Relaxed structures from a DFT study of Sn on Ge's site at the 30° Shockley partial in Ge (Fd-3m)

They can include metastable forms and reference structures, such as a clean host or a free molecule. Learned potentials proposed many of the starting structures, and made any amorphous part.

The defect in the dipole's cell (Ge575Sn), relaxed in r2SCAN:
576
Lattice="21.4749 -19.7064 0.976 20.3655 19.7064 -0.8394 0 0 16.0607" pbc="T T T"
Ge 12.515 9.422 -0.34
Ge 28.771 10.255 -0.279
Ge 17.226 6.142 -0.164
Ge 26.494 6.962 -0.19
Ge 26.472 9.412 -0.198
Ge 14.855 10.233 -0.216
Ge 14.884 12.704 -0.191
Ge 21.943 2.859 -0.055
Ge 17.28 3.684 -0.096
Ge 24.245 3.685 -0.082
Ge 24.189 6.138 -0.136
Ge 19.548 6.957 -0.135
Ge 19.527 9.415 -0.149
Ge 21.847 10.233 -0.145
Ge 21.854 12.691 -0.114
Ge 17.224 13.515 -0.124
Ge 24.17 13.512 -0.142
Ge 24.208 15.97 -0.074
Ge 17.282 15.977 -0.045
Ge 19.622 16.807 -0.021
Ge 19.745 -0.418 0.084
Ge 15.199 0.404 0.071
Ge 22.043 0.403 0.061
Ge 12.934 -0.429 0.152
Ge 12.97 -2.9 0.286
Ge 26.881 -2.865 0.261
Ge 29.309 -6.971 0.419
Ge 31.533 -3.636 0.424
Ge 10.747 -6.301 0.461
Ge 31.636 -6.117 0.516
Ge 10.741 -3.895 0.459
Ge 8.41 -7.021 0.585
Ge 6.143 -2.895 0.703
Sn 34.019 -2.832 0.872
Ge 6.203 -0.409 0.879
Ge 3.947 0.428 0.978
Ge 41.294 -0.426 1.114
Ge 39.01 0.417 1.176
Ge 4.232 2.886 1.204
Ge 6.602 3.687 1.282
Ge 34.277 -0.264 1.381
Ge 6.647 6.154 1.368
Ge 34.564 3.773 1.501
Ge 34.585 6.211 1.543
Ge 8.997 6.939 1.579
Ge 11.347 10.271 1.637
Ge 32.247 3.032 1.728
Ge 13.713 6.136 1.745
Ge 29.957 7.015 1.674
Ge 29.943 9.453 1.696
Ge 9.6 -0.653 1.794
Ge 11.434 2.81 1.752
Ge 13.755 3.67 1.83
Ge 27.667 6.156 1.806
Ge 16.042 6.955 1.826
Ge 16.031 9.419 1.806
Ge 25.315 10.226 1.82
Ge 25.315 12.676 1.846
Ge 18.459 2.86 1.936
Ge 25.418 2.865 1.926
Ge 20.771 3.679 1.941
Ge 27.711 3.701 1.86
Ge 20.714 6.135 1.882
Ge 23.027 6.954 1.872
Ge 23.004 9.408 1.859
Ge 18.36 10.235 1.855
Ge 18.378 12.697 1.888
Ge 20.704 13.516 1.904
Ge 30.097 -0.391 2.015
Ge 25.551 0.409 2.016
Ge 20.756 15.976 1.979
Ge 23.078 16.806 1.958
Ge 16.286 -0.42 2.132
Ge 23.251 -0.418 2.058
Ge 11.749 0.384 2.133
Ge 18.586 0.407 2.09
Ge 18.763 -16.814 2.196
Ge 21.087 -15.986 2.174
Ge 21.138 -13.527 2.248
Ge 21.065 -3.69 2.207
Ge 16.42 -2.875 2.224
Ge 23.376 -2.872 2.21
Ge 16.527 -12.683 2.308
Ge 23.464 -12.709 2.264
Ge 16.525 -10.234 2.333
Ge 23.479 -10.247 2.295
Ge 18.837 -9.417 2.292
Ge 25.807 -9.434 2.342
Ge 18.812 -6.963 2.279
Ge 25.794 -6.97 2.321
Ge 14.172 -6.164 2.346
Ge 21.124 -6.146 2.266
Ge 14.128 -3.71 2.291
Ge 28.059 -3.68 2.325
Ge 28.122 -6.147 2.4
Ge 9.582 -3.009 2.433
Ge 30.373 -2.824 2.397
Ge 32.228 0.685 2.372
Ge 30.492 -10.281 2.508
Ge 11.895 -9.457 2.458
Ge 11.881 -7.019 2.481
Ge 32.841 -6.947 2.567
Ge 7.256 -6.216 2.612
Ge 7.278 -3.778 2.656
Ge 35.204 -6.189 2.8
Ge 7.578 0.375 2.802
Ge 35.301 -3.736 2.965
Ge 37.64 -2.899 2.97
Ge 2.832 -0.427 2.979
Ge 0.548 0.416 3.041
Ge 37.897 -0.435 3.181
Ge 35.653 0.435 3.303
Ge 7.801 2.823 3.271
Ge 35.705 2.912 3.465
Ge 10.176 6.08 3.623
Ge 33.429 7.018 3.57
Ge 10.172 3.583 3.685
Ge 31.093 3.905 3.705
Ge 31.089 6.308 3.7
Ge 12.511 6.937 3.724
Ge 12.516 9.421 3.677
Ge 28.788 10.239 3.735
Ge 26.506 6.967 3.823
Ge 26.479 9.418 3.816
Ge 14.858 10.224 3.809
Ge 14.883 12.69 3.841
Ge 14.95 2.853 3.882
Ge 28.87 2.893 3.867
Ge 17.273 3.676 3.922
Ge 24.254 3.682 3.931
Ge 17.22 6.136 3.852
Ge 24.2 6.138 3.876
Ge 19.542 6.954 3.881
Ge 19.527 9.413 3.865
Ge 21.847 10.233 3.869
Ge 21.862 12.692 3.899
Ge 17.219 13.513 3.902
Ge 24.181 13.513 3.871
Ge 24.229 15.973 3.935
Ge 28.906 0.421 3.995
Ge 21.951 2.861 3.958
Ge 17.293 15.976 3.996
Ge 19.623 16.806 4.011
Ge 19.794 -0.415 4.086
Ge 26.639 -0.413 4.077
Ge 15.074 0.401 4.12
Ge 22.092 0.406 4.063
Ge 22.22 -16.817 4.173
Ge 17.642 -15.969 4.231
Ge 24.56 -15.987 4.196
Ge 17.592 -3.695 4.231
Ge 24.548 -3.696 4.246
Ge 19.894 -2.87 4.203
Ge 12.766 -0.455 4.231
Ge 17.675 -13.514 4.296
Ge 24.619 -13.526 4.275
Ge 19.989 -12.697 4.266
Ge 26.959 -12.715 4.34
Ge 19.994 -10.24 4.297
Ge 22.313 -9.425 4.299
Ge 15.345 -6.97 4.342
Ge 22.29 -6.968 4.284
Ge 24.611 -6.154 4.312
Ge 17.65 -6.148 4.287
Ge 12.971 -2.902 4.308
Ge 26.857 -2.863 4.289
Ge 13.068 -10.259 4.434
Ge 26.985 -10.245 4.364
Ge 15.367 -9.419 4.351
Ge 29.332 -6.948 4.434
Ge 29.325 -9.432 4.485
Ge 10.7 -6.171 4.485
Ge 31.672 -6.095 4.535
Ge 10.683 -3.709 4.491
Ge 31.689 -3.602 4.463
Ge 8.407 -7.021 4.602
Ge 6.187 -2.925 4.708
Ge 6.401 -0.458 4.824
Ge 34.081 -2.857 4.903
Ge 4.099 0.408 4.942
Ge 32.309 0.651 4.932
Ge 41.232 -0.426 5.177
Ge 4.255 2.877 5.207
Ge 34.447 -0.416 5.261
Ge 38.947 0.416 5.251
Ge 6.616 3.679 5.277
Ge 6.657 6.15 5.372
Ge 34.585 3.791 5.489
Ge 32.291 3.002 5.607
Ge 34.591 6.225 5.555
Ge 9.003 6.939 5.588
Ge 29.95 7.026 5.747
Ge 29.941 9.46 5.743
Ge 11.347 10.27 5.654
Ge 11.403 2.792 5.782
Ge 13.702 6.122 5.765
Ge 27.661 6.159 5.829
Ge 16.037 6.941 5.846
Ge 16.033 9.404 5.824
Ge 25.314 10.223 5.835
Ge 30.264 -0.363 5.924
Ge 18.464 2.86 5.948
Ge 13.737 3.651 5.851
Ge 27.704 3.705 5.87
Ge 20.717 6.135 5.894
Ge 23.029 6.953 5.882
Ge 23.003 9.406 5.872
Ge 18.362 10.226 5.871
Ge 18.385 12.688 5.901
Ge 25.31 12.672 5.866
Ge 20.711 13.513 5.916
Ge 25.412 2.868 5.95
Ge 20.774 3.68 5.953
Ge 20.775 15.973 5.992
Ge 23.096 16.807 5.967
Ge 16.324 -0.421 6.097
Ge 23.223 -0.418 6.107
Ge 18.614 0.407 6.071
Ge 25.514 0.412 6.081
Ge 18.756 -16.815 6.221
Ge 21.081 -15.983 6.198
Ge 21.059 -3.691 6.226
Ge 16.424 -2.877 6.23
Ge 23.368 -2.873 6.231
Ge 21.134 -13.524 6.268
Ge 16.533 -12.678 6.318
Ge 23.461 -12.702 6.283
Ge 16.526 -10.23 6.349
Ge 23.481 -10.24 6.311
Ge 18.837 -9.416 6.31
Ge 18.809 -6.963 6.299
Ge 25.804 -6.959 6.334
Ge 21.121 -6.147 6.285
Ge 14.133 -3.713 6.312
Ge 28.101 -3.661 6.323
Ge 11.574 0.357 6.256
Ge 11.896 -9.46 6.446
Ge 25.812 -9.425 6.359
Ge 11.886 -7.024 6.444
Ge 14.177 -6.166 6.354
Ge 28.137 -6.133 6.41
Ge 30.437 -2.8 6.387
Ge 30.494 -10.28 6.522
Ge 32.839 -6.949 6.588
Ge 7.249 -6.223 6.634
Ge 9.55 -2.998 6.582
Ge 7.257 -3.786 6.704
Ge 35.186 -6.162 6.808
Ge 35.227 -3.689 6.918
Ge 2.902 -0.424 6.937
Ge 7.392 0.414 6.927
Ge 37.591 -2.886 6.977
Ge 0.617 0.417 7.012
Ge 37.743 -0.416 7.243
Ge 9.529 -0.646 7.258
Ge 7.765 2.847 7.305
Ge 35.44 0.451 7.363
Ge 35.656 2.919 7.479
Ge 10.167 6.085 7.642
Ge 33.431 7.018 7.586
Ge 10.154 3.591 7.706
Ge 31.155 3.706 7.697
Ge 31.138 6.168 7.702
Ge 12.506 6.937 7.74
Ge 12.516 9.42 7.69
Ge 26.493 6.962 7.841
Ge 26.472 9.412 7.833
Ge 14.857 10.23 7.813
Ge 28.77 10.257 7.754
Ge 14.884 12.7 7.838
Ge 29.072 0.446 7.949
Ge 14.965 2.852 7.894
Ge 28.868 2.894 7.874
Ge 17.281 3.68 7.935
Ge 24.244 3.685 7.949
Ge 17.229 6.135 7.866
Ge 24.188 6.139 7.894
Ge 19.549 6.954 7.895
Ge 19.53 9.412 7.881
Ge 21.849 10.231 7.885
Ge 21.858 12.689 7.916
Ge 17.224 13.515 7.906
Ge 24.173 13.512 7.889
Ge 21.942 2.859 7.976
Ge 17.287 15.977 7.986
Ge 24.215 15.969 7.956
Ge 19.627 16.807 8.01
Ge 19.744 -0.417 8.115
Ge 26.764 -0.411 8.058
Ge 15.199 0.404 8.101
Ge 22.042 0.404 8.091
Ge 22.237 -16.817 8.182
Ge 17.615 -15.981 8.25
Ge 24.575 -15.989 8.2
Ge 17.581 -3.693 8.249
Ge 19.882 -2.872 8.22
Ge 12.934 -0.43 8.183
Ge 17.661 -13.522 8.314
Ge 24.627 -13.527 8.282
Ge 19.98 -12.703 8.284
Ge 26.967 -12.722 8.35
Ge 19.993 -10.244 8.312
Ge 22.314 -9.425 8.315
Ge 22.296 -6.965 8.298
Ge 17.637 -6.148 8.305
Ge 24.619 -6.149 8.324
Ge 24.564 -3.689 8.254
Ge 12.969 -2.9 8.316
Ge 26.888 -2.863 8.292
Ge 26.988 -10.25 8.377
Ge 15.36 -9.426 8.368
Ge 15.332 -6.976 8.36
Ge 13.049 -10.242 8.451
Ge 29.325 -9.433 8.499
Ge 29.328 -6.947 8.451
Ge 10.747 -6.3 8.491
Ge 10.741 -3.894 8.49
Ge 31.667 -3.593 8.487
Ge 8.41 -7.019 8.617
Ge 31.664 -6.09 8.552
Ge 6.148 -2.895 8.733
Ge 34.039 -2.832 8.907
Ge 6.205 -0.409 8.909
Ge 3.949 0.429 9.008
Ge 41.295 -0.426 9.144
Ge 39.01 0.417 9.206
Ge 4.234 2.887 9.234
Ge 6.603 3.688 9.312
Ge 34.263 -0.385 9.385
Ge 6.648 6.155 9.398
Ge 34.563 3.77 9.531
Ge 34.583 6.209 9.573
Ge 8.997 6.94 9.608
Ge 29.956 7.013 9.706
Ge 29.942 9.452 9.728
Ge 11.348 10.268 9.667
Ge 9.6 -0.653 9.824
Ge 11.434 2.81 9.782
Ge 32.258 3.001 9.753
Ge 13.713 6.134 9.775
Ge 27.666 6.156 9.836
Ge 16.035 9.411 9.831
Ge 13.755 3.669 9.86
Ge 27.709 3.702 9.89
Ge 20.714 6.135 9.914
Ge 16.044 6.95 9.854
Ge 23.027 6.954 9.903
Ge 23.004 9.408 9.89
Ge 18.362 10.233 9.884
Ge 25.315 10.226 9.851
Ge 18.38 12.695 9.915
Ge 25.316 12.676 9.877
Ge 20.707 13.515 9.932
Ge 30.09 -0.393 10.047
Ge 25.549 0.41 10.045
Ge 18.459 2.859 9.968
Ge 25.417 2.866 9.956
Ge 20.771 3.679 9.972
Ge 20.766 15.974 10.004
Ge 23.085 16.806 9.985
Ge 23.25 -0.418 10.087
Ge 18.586 0.406 10.121
Ge 18.765 -16.816 10.226
Ge 21.088 -15.986 10.204
Ge 21.061 -3.691 10.235
Ge 23.372 -2.873 10.236
Ge 16.286 -0.42 10.163
Ge 11.749 0.383 10.163
Ge 21.138 -13.527 10.279
Ge 16.525 -12.686 10.338
Ge 23.464 -12.709 10.294
Ge 23.479 -10.247 10.325
Ge 18.835 -9.419 10.322
Ge 18.81 -6.965 10.308
Ge 25.796 -6.969 10.35
Ge 21.123 -6.147 10.296
Ge 14.127 -3.71 10.322
Ge 28.08 -3.681 10.344
Ge 16.419 -2.876 10.255
Ge 16.524 -10.236 10.363
Ge 25.809 -9.433 10.372
Ge 14.171 -6.164 10.377
Ge 28.124 -6.147 10.429
Ge 30.403 -2.821 10.42
Ge 32.24 0.643 10.391
Ge 30.493 -10.28 10.538
Ge 11.894 -9.456 10.489
Ge 11.88 -7.018 10.511
Ge 9.583 -3.009 10.465
Ge 32.844 -6.952 10.595
Ge 7.256 -6.215 10.644
Ge 7.279 -3.777 10.688
Ge 35.194 -6.168 10.809
Ge 7.579 0.375 10.833
Ge 35.241 -3.698 10.88
Ge 37.613 -2.897 10.976
Ge 2.833 -0.427 11.008
Ge 0.548 0.416 11.071
Ge 37.894 -0.437 11.207
Ge 35.637 0.4 11.312
Ge 7.801 2.823 11.302
Ge 35.698 2.887 11.483
Ge 33.427 7.017 11.598
Ge 10.172 3.583 11.715
Ge 31.099 3.885 11.728
Ge 10.176 6.079 11.652
Ge 31.091 6.292 11.725
Ge 12.516 9.42 11.706
Ge 12.511 6.936 11.754
Ge 26.478 9.418 11.847
Ge 14.858 10.223 11.822
Ge 28.788 10.239 11.766
Ge 14.884 12.688 11.845
Ge 14.95 2.853 11.913
Ge 28.868 2.891 11.895
Ge 17.219 6.136 11.883
Ge 24.2 6.138 11.907
Ge 19.542 6.954 11.912
Ge 26.505 6.967 11.853
Ge 19.527 9.413 11.895
Ge 21.847 10.233 11.9
Ge 21.862 12.692 11.929
Ge 17.219 13.514 11.925
Ge 24.18 13.514 11.901
Ge 28.9 0.42 12.025
Ge 21.95 2.86 11.989
Ge 17.273 3.677 11.953
Ge 24.253 3.682 11.962
Ge 17.292 15.977 12
Ge 24.229 15.973 11.966
Ge 19.623 16.806 12.024
Ge 19.794 -0.415 12.117
Ge 26.635 -0.415 12.105
Ge 22.092 0.406 12.093
Ge 22.221 -16.818 12.203
Ge 24.56 -15.988 12.226
Ge 19.894 -2.871 12.233
Ge 15.074 0.401 12.151
Ge 17.635 -15.98 12.259
Ge 17.67 -13.522 12.326
Ge 24.619 -13.527 12.305
Ge 19.986 -12.702 12.296
Ge 19.991 -10.244 12.326
Ge 22.311 -9.428 12.329
Ge 22.288 -6.97 12.313
Ge 24.609 -6.157 12.339
Ge 17.649 -6.149 12.317
Ge 17.592 -3.695 12.262
Ge 24.545 -3.699 12.266
Ge 12.971 -2.902 12.339
Ge 26.854 -2.865 12.301
Ge 12.766 -0.455 12.262
Ge 26.959 -12.716 12.37
Ge 26.984 -10.247 12.394
Ge 15.366 -9.42 12.381
Ge 15.344 -6.971 12.372
Ge 13.066 -10.26 12.463
Ge 29.324 -9.435 12.515
Ge 29.33 -6.951 12.464
Ge 10.699 -6.171 12.516
Ge 10.684 -3.709 12.523
Ge 31.683 -3.606 12.494
Ge 8.407 -7.02 12.633
Ge 31.67 -6.099 12.56
Ge 6.187 -2.925 12.74
Ge 34.081 -2.857 12.874
Ge 6.4 -0.458 12.855
Ge 4.099 0.407 12.972
Ge 32.309 0.632 12.958
Ge 41.229 -0.427 13.203
Ge 4.254 2.876 13.237
Ge 34.448 -0.425 13.296
Ge 38.943 0.414 13.279
Ge 6.616 3.677 13.307
Ge 6.656 6.147 13.402
Ge 34.583 3.786 13.507
Ge 32.291 2.987 13.635
Ge 34.589 6.221 13.579
Ge 9.002 6.937 13.618
Ge 11.345 10.268 13.683
Ge 11.403 2.793 13.812
Ge 13.701 6.123 13.795
Ge 29.952 7.021 13.77
Ge 16.029 9.413 13.849
Ge 29.942 9.457 13.769
Ge 13.737 3.652 13.881
Ge 27.704 3.704 13.9
Ge 20.716 6.136 13.925
Ge 27.661 6.158 13.859
Ge 16.035 6.947 13.874
Ge 23.029 6.953 13.913
Ge 23.002 9.407 13.903
Ge 18.36 10.229 13.899
Ge 25.313 10.223 13.866
Ge 18.382 12.691 13.928
Ge 25.309 12.673 13.897
Ge 20.709 13.515 13.945
Ge 30.256 -0.367 13.952
Ge 18.464 2.861 13.979
Ge 25.412 2.866 13.98
Ge 20.774 3.68 13.984
Ge 20.765 15.974 14.017
Ge 23.09 16.807 13.995
Ge 16.324 -0.421 14.128
Ge 23.223 -0.42 14.137
Ge 18.614 0.408 14.102
Ge 25.513 0.411 14.111
Ge 18.755 -16.817 14.25
Ge 21.08 -15.985 14.226
Ge 21.132 -13.526 14.297
Ge 16.531 -12.681 14.347
Ge 23.458 -12.704 14.312
Ge 23.477 -10.243 14.341
Ge 18.837 -9.417 14.34
Ge 18.809 -6.964 14.329
Ge 21.121 -6.148 14.315
Ge 14.134 -3.713 14.343
Ge 21.061 -3.692 14.255
Ge 28.067 -3.671 14.338
Ge 16.425 -2.877 14.261
Ge 23.371 -2.874 14.257
Ge 11.573 0.357 14.286
Ge 16.526 -10.232 14.378
Ge 25.808 -9.43 14.389
Ge 25.798 -6.965 14.363
Ge 14.178 -6.167 14.385
Ge 28.128 -6.142 14.438
Ge 30.385 -2.812 14.39
Ge 11.896 -9.462 14.476
Ge 11.886 -7.025 14.474
Ge 30.492 -10.284 14.552
Ge 32.835 -6.952 14.614
Ge 9.549 -2.998 14.614
Ge 7.248 -6.223 14.665
Ge 7.255 -3.786 14.735
Ge 35.195 -6.192 14.815
Ge 35.283 -3.738 14.83
Ge 37.613 -2.89 14.984
Ge 2.9 -0.425 14.966
Ge 0.614 0.415 15.04
Ge 7.391 0.413 14.957
Ge 9.529 -0.646 15.288
Ge 37.741 -0.417 15.272
Ge 7.764 2.846 15.335
Ge 35.448 0.479 15.389
Ge 35.663 2.939 15.499
Ge 33.432 7.015 15.614
Ge 10.153 3.591 15.737
Ge 31.153 3.709 15.722
Ge 10.167 6.084 15.672
Ge 31.138 6.17 15.728
Ge 12.506 6.938 15.771
Ge 14.965 2.853 15.925
Ge 28.868 2.894 15.904
Ge 29.071 0.446 15.98
Ge 26.764 -0.412 16.088
Ge 22.234 -16.819 16.211
Ge 24.571 -15.992 16.23
Ge 17.622 -15.972 16.278
Ge 17.664 -13.516 16.344
Ge 24.622 -13.532 16.313
Ge 19.982 -12.699 16.314
Ge 19.994 -10.241 16.343
Ge 22.314 -9.424 16.346
Ge 22.296 -6.965 16.328
Ge 17.639 -6.148 16.335
Ge 17.584 -3.693 16.279
Ge 24.561 -3.689 16.285
Ge 19.886 -2.872 16.25
Ge 26.962 -12.73 16.38
Ge 26.979 -10.26 16.407
Ge 15.361 -9.426 16.397
Ge 15.333 -6.976 16.39
Ge 24.619 -6.15 16.355
Ge 13.05 -10.244 16.48
Ge 29.313 -9.449 16.53
